Relaxed surfaces of In2BiAl3Sb4 (R3m)

Miller indices refer to the conventional cell with roughly a = 4.4 Å, c = 54.4 Å. A slab's termination, or an adsorbate's site, needn't be the most stable one. Unless it was free, the lattice is the bulk crystal's, which may come from another functional.

A (11-20) slab (15 Al, 5 Bi, 10 In and 20 Sb atoms), relaxed in r2SCAN+rVV10:
50
Lattice="7.7507 0 0 2.5836 18.3377 0 0 0 23.4098" pbc="T T F"
Sb 5.449 6.515 6.795
Sb 7.519 17.295 6.798
Bi 7.889 2.893 6.926
Sb 5.057 13.886 7.122
Sb 2.555 10.339 7.161
In 7.265 0.189 7.684
Al 5.553 4.043 7.71
In 3.107 7.668 7.738
Al 4.849 11.4 7.914
Al 7.394 14.887 7.856
In 6.435 7.351 9.334
In 6.521 18.223 9.3
Bi 3.839 2.813 9.436
Al 1.205 3.66 9.353
Sb 1.312 6.334 9.411
Sb 3.876 17.255 9.425
Sb 6.556 10.191 9.531
Al 9.131 11.041 9.461
Sb 9.093 13.735 9.535
Al 3.916 14.586 9.452
Bi 7.762 2.838 11.705
Al 5.147 3.696 11.705
Sb 5.215 6.366 11.705
In 2.58 7.36 11.705
Sb 2.621 10.216 11.705
Al 5.202 11.054 11.705
Sb 5.169 13.751 11.705
Al 7.748 14.601 11.705
Sb 7.706 17.274 11.705
In 2.592 18.265 11.705
Sb 6.556 10.191 13.879
Al 9.131 11.041 13.949
Sb 9.093 13.735 13.875
Bi 3.839 2.813 13.973
Sb 1.312 6.334 13.999
Al 3.916 14.586 13.957
Sb 3.876 17.255 13.985
Al 1.205 3.66 14.057
In 6.435 7.351 14.075
In 6.521 18.223 14.11
Al 4.849 11.4 15.496
Al 7.394 14.887 15.554
In 7.265 0.189 15.725
Al 5.553 4.043 15.7
In 3.107 7.668 15.672
Sb 2.555 10.339 16.249
Sb 5.057 13.886 16.288
Bi 7.889 2.893 16.484
Sb 5.449 6.515 16.615
Sb 7.519 17.295 16.612

A (11-23) slab (15 Al, 5 Bi, 10 In and 20 Sb atoms), relaxed in r2SCAN+rVV10 with the first 20 atoms held:
50
Lattice="7.7507 0 0 -1.2918 18.4736 0 0 0 25.4398" pbc="T T F"
Sb 6.459 9.969 10.701
Al 1.292 10.787 10.801
Sb 1.292 13.441 11.125
Al 3.875 14.265 11.225
Sb 3.875 16.902 11.547
In 6.459 17.927 11.672
Bi 0 2.326 12.022
Al 5.167 3.225 12.132
Sb 5.167 5.858 12.454
In 2.584 6.889 12.579
Sb 2.584 9.698 12.922
Al 5.167 10.516 13.022
Sb 5.167 13.17 13.346
Al 0 13.994 13.446
Sb 0 16.631 13.768
In 2.584 17.656 13.893
Bi 3.875 2.055 14.243
Al 1.292 2.954 14.353
Sb 1.292 5.587 14.674
In 6.459 6.618 14.8
Bi -0.022 2.888 7.334
Sb 5.385 6.65 7.588
In 6.672 0.289 8.152
Al 5.473 4.104 8.239
Sb 2.455 10.37 8.422
In 3.034 7.65 8.664
Sb 4.96 13.937 8.771
Sb 0.003 17.295 9.069
Al 4.752 11.36 9.246
In 2.753 18.237 9.311
Al -0.432 14.748 9.611
Bi 3.761 2.664 9.811
Al 1.115 3.477 9.785
Sb 1.252 6.129 10.184
In 6.371 7.15 10.22
Sb 6.568 9.438 15.059
Al 1.397 10.199 15.253
Sb 1.443 12.844 15.394
Al 3.935 13.857 15.654
Al 5.635 3.066 16.07
Sb 3.586 16.444 16.254
In -1.126 17.515 16.27
In 3.144 6.716 16.483
Bi 0.253 1.937 16.745
Al 4.943 10.549 16.835
Sb 5.489 5.434 17.225
Al -0.11 14.028 17.15
Sb 2.654 9.315 17.43
Sb 5.256 12.974 17.852
Sb 1.063 16.298 17.933

A (01-12) slab (18 Al, 6 Bi, 12 In and 24 Sb atoms), relaxed in r2SCAN+rVV10 with the first 20 atoms held:
60
Lattice="8.9498 0 0 0 18.5188 0 0 0 24.5774" pbc="T T F"
Al 2.237 13.96 11.067
Al 6.712 13.96 11.067
In 0 6.692 11.348
In 4.475 6.692 11.348
Sb 2.237 16.59 11.438
Sb 6.712 16.59 11.438
Sb 0 9.494 11.743
Sb 4.475 9.494 11.743
Al 2.237 2.856 12.112
Al 6.712 2.856 12.112
Sb 2.237 5.484 12.482
Sb 6.712 5.484 12.482
In 0 17.432 12.861
In 4.475 17.432 12.861
Al 2.237 10.129 13.137
Al 6.712 10.129 13.137
Bi 0 1.78 13.265
Bi 4.475 1.78 13.265
Sb 2.237 12.777 13.51
Sb 6.712 12.777 13.51
Sb 4.487 17.305 7.111
Sb 8.938 17.305 7.111
Sb 2.237 10.35 7.808
Sb 6.712 10.301 7.775
Al 5.412 15.033 7.989
Al 8.013 15.033 7.989
In 6.712 7.613 8.103
In 2.237 7.664 8.103
Sb 0.018 6.045 8.473
Sb 4.457 6.045 8.473
Al 0.079 3.464 8.845
Al 4.396 3.464 8.845
In 2.237 17.425 8.761
In 6.712 17.804 8.841
Al 4.495 10.638 9.302
Al 8.929 10.638 9.302
Bi 2.237 1.978 9.403
Bi 6.712 2.206 9.375
Sb 0.015 13.291 9.743
Sb 4.46 13.291 9.743
Al 0.057 13.351 14.929
Al 4.418 13.351 14.929
In 2.237 5.696 15.322
In 6.712 5.927 15.327
Sb 0.006 16.013 15.338
Sb 4.469 16.013 15.338
Sb 2.237 8.624 15.367
Sb 6.712 8.942 15.562
Al 4.502 2.416 16.024
Al 8.922 2.416 16.024
Al 0.16 10.026 16.228
Al 4.315 10.026 16.228
In 6.712 17.441 16.223
In 2.237 17.468 16.228
Sb 4.504 4.993 16.741
Sb 8.921 4.993 16.741
Sb 0.77 12.311 17.349
Sb 3.705 12.311 17.349
Bi 2.237 1.503 17.366
Bi 6.712 1.451 17.4
